Relaxed point defects in MgHgSi2As4 (I-4)

Each is one defect in a periodic cell, named by the atoms that it adds and removes. Nearby atoms may have rearranged, and its site needn't be the most stable one. Unless it was free, the lattice is the bulk crystal's, which may come from another functional.

Co in place of one Si atom (As24CoHg6Mg6Si11, charge +2, atomic moments summing to 0.7 μB), relaxed in r2SCAN:
48
Lattice="-8.8508 2.9503 -5.4391 -2.9503 8.8508 5.4391 2.9503 8.8508 -5.4391" pbc="T T T"
Mg -5.885 11.803 -10.849
Hg -5.951 8.875 -8.167
Hg -5.913 14.736 -8.141
As -7.395 7.174 -6.775
As -4.399 10.557 -6.808
As -7.428 13.067 -6.753
Mg -2.945 8.827 -5.535
Si -5.925 11.787 -5.455
Si -5.895 5.939 -5.433
Mg -8.857 8.846 -5.408
Si -0.015 11.814 -5.426
Mg -2.968 14.74 -5.354
Mg -8.852 14.756 -5.373
As -7.131 4.419 -4.118
As -4.614 7.421 -4.127
As 1.209 7.419 -4.14
As -7.125 10.286 -4.079
As -1.264 10.261 -4.149
As -4.754 13.293 -4.017
As -7.058 16.19 -4.032
Co -5.912 14.741 -2.751
Si -5.899 2.988 -2.718
Hg -2.98 5.909 -2.697
Si -5.858 8.834 -2.696
Si -0.032 8.84 -2.693
Hg -8.842 11.76 -2.722
Hg -2.898 11.772 -2.739
Si 0.018 14.745 -2.69
As -4.487 15.877 -1.456
As -7.307 13.616 -1.417
As -1.438 1.712 -1.277
As -4.464 4.229 -1.295
As -7.331 7.569 -1.331
As -1.461 7.58 -1.301
As -10.341 10.1 -1.287
As -4.43 10.117 -1.314
As -1.454 13.487 -1.331
Si -8.809 8.848 -0.001
Si -2.942 8.849 0.034
Mg -5.91 11.818 -0.035
Si -2.966 14.719 0.011
As -4.229 13.252 1.343
As -1.706 4.442 1.356
As -4.196 7.346 1.378
As -7.595 10.367 1.354
As -1.704 10.36 1.383
Hg -5.877 8.913 2.73
Si -2.969 11.805 2.743

Mn in place of one Si atom (As24Hg6Mg6MnSi11, charge +3, atomic moments summing to 3.5 μB), relaxed in r2SCAN:
48
Lattice="-8.8508 2.9503 -5.4391 -2.9503 8.8508 5.4391 2.9503 8.8508 -5.4391" pbc="T T T"
Hg -5.964 8.817 -8.185
Hg -5.916 14.766 -8.062
As -7.417 7.157 -6.77
As -4.399 10.511 -6.85
As -7.422 13.02 -6.764
Mg -2.954 8.763 -5.542
Si -5.89 11.74 -5.479
Mg -8.835 2.967 -5.434
Si -5.925 5.902 -5.42
Si -0.011 11.803 -5.426
Mg -8.813 14.743 -5.39
Mg -3 14.737 -5.354
As -1.274 10.235 -4.179
As -7.182 4.431 -4.072
As -4.646 7.405 -4.113
As 1.248 7.428 -4.133
As -7.149 10.262 -4.131
As -4.681 13.189 -4.082
As -7.099 16.262 -4.12
Hg -8.843 11.76 -2.768
Mn -5.903 14.731 -2.764
Si -5.893 2.974 -2.723
Hg -2.97 5.874 -2.712
Si -5.875 8.849 -2.711
Si -0.024 8.825 -2.713
Hg -2.86 11.758 -2.72
Si -0.012 14.755 -2.681
As -7.389 13.544 -1.361
As -4.385 15.94 -1.408
As -1.436 1.722 -1.316
As -4.472 4.228 -1.3
As -7.341 7.623 -1.315
As -1.488 7.595 -1.335
As -10.343 10.131 -1.337
As -4.427 10.109 -1.333
As -1.436 13.475 -1.31
Mg -5.874 11.854 -0.072
Mg -0.038 5.874 0.007
Si -8.833 8.914 -0.012
Si -2.953 8.857 0.025
Si -2.928 14.728 0.019
As -7.571 10.424 1.307
As -1.688 10.36 1.347
As -4.211 13.259 1.336
As -1.723 4.451 1.374
As -4.205 7.348 1.359
Hg -5.902 8.936 2.695
Si -2.954 11.799 2.705

Mn in place of one Si atom (As24Hg6Mg6MnSi11, charge +1, atomic moments summing to 2.4 μB), relaxed in r2SCAN:
48
Lattice="-8.8508 2.9503 -5.4391 -2.9503 8.8508 5.4391 2.9503 8.8508 -5.4391" pbc="T T T"
Hg -5.945 8.85 -8.149
Hg -5.935 14.764 -8.085
As -7.405 7.149 -6.766
As -4.372 10.512 -6.816
As -7.419 13.021 -6.748
Mg -2.946 8.794 -5.497
Si -5.891 11.747 -5.481
Mg -8.839 2.96 -5.437
Si -5.934 5.901 -5.405
Si -0.013 11.808 -5.435
Mg -8.834 14.746 -5.409
Mg -2.98 14.74 -5.384
As -1.252 10.252 -4.151
As -7.19 4.416 -4.073
As -4.646 7.396 -4.117
As 1.255 7.412 -4.124
As -7.136 10.269 -4.12
As -4.678 13.214 -4.104
As -7.12 16.258 -4.13
Hg -8.837 11.771 -2.772
Mn -5.91 14.742 -2.753
Si -5.9 2.975 -2.732
Hg -2.975 5.895 -2.713
Si -5.881 8.838 -2.721
Si -0.017 8.829 -2.715
Hg -2.877 11.764 -2.726
As -4.394 15.954 -1.377
As -1.438 1.718 -1.305
As -4.461 4.218 -1.31
As -7.338 7.602 -1.318
As -1.467 7.589 -1.325
As -10.351 10.125 -1.349
As -4.436 10.104 -1.333
As -7.391 13.541 -1.337
As -1.444 13.494 -1.329
Mg -5.886 11.828 -0.05
Mg -0.025 5.891 0.002
Si -2.955 8.845 0.012
Si -8.836 8.894 -0.032
Si -2.933 14.732 0.025
As -1.702 4.438 1.346
As -7.588 10.389 1.316
As -1.702 10.362 1.34
As -4.216 13.253 1.331
As -4.217 7.349 1.351
Si -2.95 5.897 2.715
Hg -5.882 8.933 2.699
Si -2.961 11.805 2.713

Mn in place of one Si atom (As24Hg6Mg6MnSi11, charge -1, atomic moments summing to 3.7 μB), relaxed in r2SCAN:
48
Lattice="-8.8508 2.9503 -5.4391 -2.9503 8.8508 5.4391 2.9503 8.8508 -5.4391" pbc="T T T"
Mg -5.902 11.792 -10.828
Hg -5.791 8.708 -8.182
Si -2.948 11.766 -8.148
Hg -5.967 14.791 -8.067
As -4.354 10.456 -6.774
As -7.394 7.142 -6.743
As -7.409 13.004 -6.744
Si -5.868 11.724 -5.494
Si -5.965 5.824 -5.378
Mg -2.886 8.792 -5.405
As -4.672 13.295 -4.268
As -7.129 16.159 -4.286
As -4.683 7.382 -4.122
As -7.158 10.308 -4.107
As -1.231 10.307 -4.082
As -7.216 4.388 -3.995
As 1.308 7.362 -4.02
Hg -2.947 5.892 -2.773
Hg -3.002 11.884 -2.783
Si 0.007 8.829 -2.712
Si -5.898 8.859 -2.744
Hg -8.827 11.852 -2.658
Mn -5.891 14.744 -2.743
Hg -2.972 17.721 -2.619
As -10.375 10.148 -1.362
As -4.459 10.142 -1.353
As -1.469 13.521 -1.355
As -1.414 1.699 -1.306
As -4.419 4.186 -1.346
As -7.338 7.629 -1.336
As -1.473 7.595 -1.339
As -7.417 13.536 -1.275
As -4.384 15.994 -1.286
Si -8.871 8.886 -0.057
Mg -0.041 11.786 -0.062
Si -2.938 2.944 -0.002
Mg -5.878 5.895 -0.044
Mg -0.002 5.915 -0.008
Si -2.972 8.871 -0.022
Mg -5.954 11.83 -0.02
Si -2.909 14.798 0.034
As -1.71 4.47 1.332
As -4.231 7.388 1.322
As -7.601 10.336 1.329
As -1.709 10.352 1.326
As -4.177 13.243 1.302
Si -2.973 5.93 2.697
Si -2.944 11.807 2.721

Mn in place of one Si atom (As24Hg6Mg6MnSi11, charge -3, atomic moments summing to 3.9 μB), loosely relaxed in r2SCAN:
48
Lattice="-8.8508 2.9503 -5.4391 -2.9503 8.8508 5.4391 2.9503 8.8508 -5.4391" pbc="T T T"
Mg -5.904 11.815 -10.795
Hg -5.821 8.881 -8.199
Hg -6.043 14.655 -8.201
As -4.319 10.578 -6.894
As -7.395 7.182 -6.801
As -7.52 13.032 -6.767
Si -5.903 5.899 -5.479
Mg -3.018 8.928 -5.479
Mg -8.853 8.845 -5.399
Mn -5.894 11.762 -5.423
Mg -8.833 14.75 -5.438
Mg -2.93 14.692 -5.342
As -7.106 4.419 -4.1
As -4.671 7.413 -4.137
As -1.324 10.36 -4.136
As -7.092 16.182 -4.115
As 1.199 7.433 -4.047
As -7.155 10.168 -4.04
As -4.641 13.344 -4.019
Si -5.837 2.885 -2.83
Hg -8.826 11.712 -2.763
Hg -2.996 17.705 -2.753
Hg -2.974 5.937 -2.749
Si -5.965 8.75 -2.674
Si -0.087 8.927 -2.735
Hg -2.954 11.892 -2.684
Si -5.828 14.794 -2.693
Si -0.003 14.766 -2.701
As -4.46 4.203 -1.386
As -4.436 10.045 -1.354
As -7.353 13.527 -1.381
As -1.453 1.685 -1.31
As -7.362 7.453 -1.298
As -1.457 7.586 -1.325
As -10.362 10.102 -1.274
As -1.427 13.54 -1.259
As -4.46 16.069 -1.244
Mg -5.843 11.834 -0.12
Si -2.979 2.973 -0.031
Si -8.806 8.806 -0.034
Si -2.955 8.833 0.005
Si -2.952 14.798 0.027
As -7.515 10.357 1.213
As -1.751 4.478 1.324
As -4.199 13.256 1.331
As -4.195 7.36 1.377
As -1.7 10.337 1.351
Si -2.959 11.789 2.721

Mn in place of one Si atom (As24Hg6Mg6MnSi11, charge -2, atomic moments summing to 4.4 μB), relaxed in r2SCAN:
48
Lattice="-8.8508 2.9503 -5.4391 -2.9503 8.8508 5.4391 2.9503 8.8508 -5.4391" pbc="T T T"
Mg -5.906 11.789 -10.835
Hg -5.837 8.892 -8.163
Hg -5.984 14.704 -8.122
As -4.313 10.573 -6.882
As -7.397 7.178 -6.79
As -7.533 13.074 -6.799
Si -5.913 5.894 -5.464
Mg -3.04 8.896 -5.482
Mn -5.911 11.788 -5.459
Si -0.038 11.807 -5.463
Si -5.876 17.652 -5.453
Mg -8.856 8.845 -5.404
Mg -2.932 14.684 -5.341
As -1.346 10.336 -4.159
As -7.131 4.396 -4.115
As -4.677 7.394 -4.118
As 1.201 7.436 -4.069
As -7.154 10.175 -4.062
As -7.122 16.181 -4.109
As -4.657 13.357 -4.031
Si -5.84 2.892 -2.813
Si -0.079 8.939 -2.75
Hg -2.953 5.932 -2.716
Si -5.963 8.771 -2.686
Hg -8.793 11.724 -2.744
Hg -2.964 11.888 -2.709
Si 0.007 14.749 -2.695
Si -5.836 14.797 -2.69
Hg -2.971 17.716 -2.714
As -4.454 4.205 -1.376
As -4.43 10.044 -1.363
As -7.349 13.534 -1.364
As -1.445 1.7 -1.313
As -7.344 7.481 -1.281
As -1.44 7.601 -1.328
As -10.342 10.091 -1.29
As -1.437 13.529 -1.271
As -4.458 16.069 -1.254
Mg -5.845 11.821 -0.127
Si -2.953 8.837 0.003
Mg -0.007 11.802 0.004
Si -2.953 14.789 0.02
As -7.515 10.349 1.212
As -1.738 4.455 1.313
As -4.205 13.248 1.318
As -4.192 7.347 1.364
As -1.698 10.33 1.358
Si -2.951 11.799 2.715

Mn in place of one Si atom (As24Hg6Mg6MnSi11, atomic moments summing to 3.1 μB), loosely relaxed in r2SCAN:
48
Lattice="-8.8508 2.9503 -5.4391 -2.9503 8.8508 5.4391 2.9503 8.8508 -5.4391" pbc="T T T"
Hg -5.912 8.837 -8.203
As -7.401 7.162 -6.772
As -4.45 10.569 -6.818
As -7.393 13.018 -6.818
Si -5.909 5.892 -5.456
Si -0.021 11.778 -5.463
Mg -8.819 14.75 -5.476
Mg -3.035 8.889 -5.428
Mn -5.919 11.8 -5.357
Mg -2.895 14.734 -5.36
As -7.155 4.395 -4.121
As -4.668 7.379 -4.102
As 1.234 7.408 -4.128
As -7.17 10.175 -4.103
As -1.291 10.31 -4.124
As -4.655 13.38 -4.076
As -7.134 16.197 -4.117
Si -5.907 2.94 -2.737
Hg -8.873 5.911 -2.748
Hg -2.948 5.896 -2.725
Si -5.934 8.785 -2.687
Si -0.028 8.853 -2.736
Hg -8.806 11.813 -2.725
Hg -2.962 11.822 -2.71
Si -5.855 14.815 -2.69
Hg -2.954 17.711 -2.704
As -10.32 10.096 -1.351
As -1.432 1.697 -1.334
As -4.454 4.199 -1.336
As -7.353 7.525 -1.279
As -1.451 7.587 -1.334
As -4.463 10.085 -1.34
As -7.324 13.524 -1.341
As -1.455 13.526 -1.333
As -4.461 16.079 -1.269
Mg -0.042 5.861 0.017
Si -8.837 8.838 -0.007
Si -2.938 8.861 -0.017
Mg -11.792 11.789 -0.013
Mg -5.897 11.804 -0.019
Si -2.971 14.768 0.003
As -1.747 4.432 1.326
As -4.177 7.384 1.343
As -7.59 10.347 1.318
As -1.676 10.359 1.311
As -4.197 13.243 1.323
Si -2.95 5.909 2.709
Si -2.936 11.802 2.705

Mn in place of one Si atom (As24Hg6Mg6MnSi11, charge +2, atomic moments summing to 1.9 μB), relaxed in r2SCAN:
48
Lattice="-8.8508 2.9503 -5.4391 -2.9503 8.8508 5.4391 2.9503 8.8508 -5.4391" pbc="T T T"
Hg -5.962 8.871 -8.144
Hg -5.934 14.737 -8.112
As -7.407 7.151 -6.775
As -4.372 10.514 -6.827
As -7.417 13.025 -6.748
Mg -2.937 8.799 -5.523
Si -5.889 11.736 -5.488
Mg -8.838 2.962 -5.435
Si -5.928 5.904 -5.422
Si -0.025 11.819 -5.424
Mg -8.832 14.742 -5.39
Mg -2.99 14.735 -5.373
As -7.173 4.415 -4.087
As -4.636 7.404 -4.138
As 1.245 7.421 -4.129
As -1.263 10.246 -4.148
As -7.136 10.269 -4.117
As -4.679 13.183 -4.081
As -7.119 16.279 -4.115
Hg -8.852 11.758 -2.778
Mn -5.911 14.74 -2.782
Si -5.9 2.982 -2.727
Hg -2.992 5.906 -2.71
Si -5.872 8.829 -2.723
Si -0.025 8.831 -2.706
Hg -2.858 11.752 -2.696
Si 0.004 14.743 -2.701
As -7.393 13.542 -1.364
As -4.395 15.945 -1.412
As -1.434 1.741 -1.289
As -4.47 4.227 -1.305
As -7.346 7.591 -1.339
As -1.469 7.584 -1.316
As -10.346 10.122 -1.338
As -4.434 10.089 -1.325
As -1.439 13.492 -1.314
Mg -5.885 11.832 -0.058
Mg -0.023 5.881 0.007
Si -2.951 8.836 0.028
Si -8.823 8.892 -0.036
Si -2.941 14.74 0.016
As -7.584 10.388 1.326
As -1.708 10.367 1.346
As -4.22 13.266 1.326
As -1.708 4.443 1.357
As -4.218 7.333 1.361
Hg -5.85 8.954 2.693
Si -2.967 11.814 2.712
